Relaxed crystal structures

Li4Co2Si3 (P-62m), relaxed in r2SCAN+rVV10:
{"group": "P-62m", "cell": {"a": 5.751, "c": 4.287}, "sites": [["Li", "1a", 0, 0, 0], ["Co", "2d", "1/3", "2/3", 0.5], ["Li", "3f", 0.5432, 0, 0], ["Si", "3g", 0.251, 0, 0.5]]}

K3Co2Se3F (Amm2), relaxed in r2SCAN+rVV10:
{"group": "Amm2", "cell": {"a": 5.075, "b": 12.585, "c": 7.568}, "sites": [["K", "2a", 0, 0, 0], ["K", "4d", 0, 0.1535, 0.4743], ["Co", "4e", 0.5, 0.1652, 0.8349], ["Se", "2b", 0.5, 0, 0.6937], ["Se", "4e", 0.5, 0.1931, 0.1315], ["F", "2a", 0, 0, 0.3054]]}

Co3O2(CO3) (Amm2), relaxed in r2SCAN+rVV10:
{"group": "Amm2", "cell": {"a": 3.316, "b": 10.789, "c": 5.941}, "sites": [["Co", "2a", 0, 0, 0], ["Co", "4d", 0, 0.1971, 0.3513], ["C", "2b", 0.5, 0, 0.5662], ["O", "2b", 0.5, 0, 0.7793], ["O", "4d", 0, 0.1682, 0.0438], ["O", "4e", 0.5, 0.1033, 0.4546]]}

Zn3O2(CO3) (P-62m), no spin, relaxed in r2SCAN+rVV10:
{"group": "P-62m", "cell": {"a": 6.179, "c": 3.283}, "sites": [["Zn", "3f", 0.4237, 0, 0], ["C", "1b", 0, 0, 0.5], ["O", "2c", "1/3", "2/3", 0], ["O", "3g", 0.2081, 0, 0.5]]}

Y3CoSi5 (P-62m), relaxed in r2SCAN+rVV10:
{"group": "P-62m", "cell": {"a": 6.742, "c": 4.04}, "sites": [["Co", "1a", 0, 0, 0], ["Si", "2d", "1/3", "2/3", 0.5], ["Y", "3f", 0.5973, 0, 0], ["Si", "3g", 0.2256, 0, 0.5]]}

Y3Co2Al3H (Amm2), relaxed in r2SCAN+rVV10:
{"group": "Amm2", "cell": {"a": 4.656, "b": 11.557, "c": 6.096}, "sites": [["Y", "2a", 0, 0, 0], ["Y", "4d", 0, 0.1668, 0.4953], ["Co", "4e", 0.5, 0.1029, 0.761], ["Al", "2b", 0.5, 0, 0.4077], ["Al", "4e", 0.5, 0.1861, 0.1412], ["H", "2a", 0, 0, 0.3502]]}

Ti6CoSi2 (P-62m), relaxed in r2SCAN+rVV10:
{"group": "P-62m", "cell": {"a": 7.104, "c": 3.105}, "sites": [["Co", "1a", 0, 0, 0], ["Si", "2d", "1/3", "2/3", 0.5], ["Ti", "3f", 0.5949, 0, 0], ["Ti", "3g", 0.2545, 0, 0.5]]}

LiCoP (P-62m), relaxed in r2SCAN+rVV10:
{"group": "P-62m", "cell": {"a": 5.813, "c": 3.472}, "sites": [["P", "1a", 0, 0, 0], ["P", "2d", "1/3", "2/3", 0.5], ["Li", "3f", 0.5848, 0, 0], ["Co", "3g", 0.2508, 0, 0.5]]}

Li5CoIr3 (P-62m), relaxed in r2SCAN:
{"group": "P-62m", "cell": {"a": 5.438, "c": 4.166}, "sites": [["Co", "1a", 0, 0, 0], ["Li", "2d", "1/3", "2/3", 0.5], ["Ir", "3f", 0.5594, 0, 0], ["Li", "3g", 0.248, 0, 0.5]]}

Na3CoAu2Sn3 (P-62m), relaxed in r2SCAN+rVV10:
{"group": "P-62m", "cell": {"a": 7.644, "c": 3.607}, "sites": [["Co", "1a", 0, 0, 0], ["Au", "2d", "1/3", "2/3", 0.5], ["Na", "3f", 0.5981, 0, 0], ["Sn", "3g", 0.2523, 0, 0.5]]}

Na3CoPt2Sn3 (P-62m), relaxed in r2SCAN+rVV10:
{"group": "P-62m", "cell": {"a": 7.05, "c": 4.211}, "sites": [["Co", "1a", 0, 0, 0], ["Pt", "2d", "1/3", "2/3", 0.5], ["Na", "3f", 0.5828, 0, 0], ["Sn", "3g", 0.2529, 0, 0.5]]}

Hf3CoCu3Si2 (P-62m), relaxed in r2SCAN+rVV10:
{"group": "P-62m", "cell": {"a": 6.236, "c": 3.936}, "sites": [["Co", "1a", 0, 0, 0], ["Si", "2d", "1/3", "2/3", 0.5], ["Hf", "3f", 0.6017, 0, 0], ["Cu", "3g", 0.2441, 0, 0.5]]}

Hf3CoCu5 (P-62m), relaxed in r2SCAN+rVV10:
{"group": "P-62m", "cell": {"a": 6.364, "c": 3.767}, "sites": [["Co", "1a", 0, 0, 0], ["Cu", "2d", "1/3", "2/3", 0.5], ["Hf", "3f", 0.599, 0, 0], ["Cu", "3g", 0.2382, 0, 0.5]]}
